Relaxed surfaces of ZnTe (F-43m)

Miller indices refer to the conventional cell with roughly a = 6.1 Å. A slab's termination, or an adsorbate's site, needn't be the most stable one. Unless it was free, the lattice is the bulk crystal's, which may come from another functional.

A (110) slab (4 Te and 4 Zn atoms), relaxed in RPBE:
8
Lattice="4.4308 0 0 0 6.2661 0 0 0 20.9062" pbc="T T F"
Te 2.215 1.546 6.93
Zn 0 0.309 7.693
Zn 2.215 2.978 9.195
Te 0 4.565 9.413
Te 2.215 1.432 11.493
Zn 0 6.111 11.711
Zn 2.215 3.442 13.214
Te 0 4.679 13.976

A (110) slab with H added as an adsorbate (1 H, 8 Te and 8 Zn atoms), relaxed in RPBE with the first 8 atoms held:
17
Lattice="4.4308 6.2661 0 -4.4308 6.2661 0 0 0 20.9062" pbc="T T F"
Te -2.215 7.812 5.68
Te 2.215 7.812 5.68
Zn 0 0.309 6.443
Zn 0 6.575 6.443
Zn -2.215 9.244 7.945
Zn 2.215 9.244 7.945
Te 0 4.565 8.163
Te 0 10.831 8.163
Te -2.215 7.679 10.18
Te 2.205 7.69 10.254
Zn -0.025 6.086 10.448
Zn 0 12.359 10.462
Zn -2.304 3.445 11.93
Zn -1.919 9.343 12.212
Te -0.42 4.986 12.849
Te 0.024 11.006 12.772
H 1.121 3.622 12.961

A (110) slab with H added as an adsorbate (1 H, 8 Te and 8 Zn atoms, net moment 1 μB), relaxed in RPBE with the first 8 atoms held:
17
Lattice="4.4308 6.2661 0 -4.4308 6.2661 0 0 0 20.9062" pbc="T T F"
Te -2.215 7.812 5.68
Te 2.215 7.812 5.68
Zn 0 0.309 6.443
Zn 0 6.575 6.443
Zn -2.215 9.244 7.945
Zn 2.215 9.244 7.945
Te 0 4.565 8.163
Te 0 10.831 8.163
Te -2.201 7.707 10.234
Te 2.233 7.724 10.263
Zn 0.021 6.116 10.447
Zn 0.014 12.384 10.417
Zn -2.114 3.493 11.963
Zn 2.087 3.116 12.304
Te 0.072 4.727 12.737
Te 0.21 11.109 12.773
H -1.198 9.096 13.396

A (110) slab with H added as an adsorbate (1 H, 8 Te and 8 Zn atoms, net moment 1 μB), relaxed in RPBE with the first 8 atoms held:
17
Lattice="4.4308 6.2661 0 -4.4308 6.2661 0 0 0 20.9062" pbc="T T F"
Te -2.215 7.812 5.68
Te 2.215 7.812 5.68
Zn 0 0.309 6.443
Zn 0 6.575 6.443
Zn -2.215 9.244 7.945
Zn 2.215 9.244 7.945
Te 0 4.565 8.163
Te 0 10.831 8.163
Te -2.172 7.706 10.239
Te 2.17 7.701 10.241
Zn -0.003 12.485 10.366
Zn -0.002 6.037 10.482
H 0.008 11.631 11.807
Zn -2.221 3.225 12.196
Zn 2.205 3.223 12.2
Te -0.008 4.606 12.76
Te -0.006 10.234 13.468

A (110) slab with H added as an adsorbate (1 H, 8 Te and 8 Zn atoms, net moment 1 μB), relaxed in RPBE with the first 8 atoms held:
17
Lattice="4.4308 6.2661 0 -4.4308 6.2661 0 0 0 20.9062" pbc="T T F"
Te -2.215 7.812 5.68
Te 2.215 7.812 5.68
Zn 0 0.309 6.443
Zn 0 6.575 6.443
Zn -2.215 9.244 7.945
Zn 2.215 9.244 7.945
Te 0 4.565 8.163
Te 0 10.831 8.163
Te 2.217 7.711 10.24
Zn 0.058 6.065 10.446
Zn -0.054 12.331 10.447
Te -2.214 7.632 10.541
Zn -2.216 3.441 11.981
Zn 2.213 3.569 12.06
H -2.209 6.937 12.248
Te -0.033 4.722 12.766
Te 0.031 10.984 12.766

A (110) slab (8 Te and 8 Zn atoms), relaxed in RPBE with the first 8 atoms held:
16
Lattice="4.4308 6.2661 0 -4.4308 6.2661 0 0 0 20.9062" pbc="T T F"
Te -2.215 7.812 5.68
Te 2.215 7.812 5.68
Zn 0 0.309 6.443
Zn 0 6.575 6.443
Zn -2.215 9.244 7.945
Zn 2.215 9.244 7.945
Te 0 4.565 8.163
Te 0 10.831 8.163
Te -2.218 7.696 10.241
Te 2.214 7.696 10.24
Zn -0.002 6.111 10.46
Zn -0.002 12.378 10.46
Zn -2.219 3.442 11.961
Zn 2.212 3.44 11.963
Te -0.005 4.676 12.725
Te -0.004 10.94 12.726
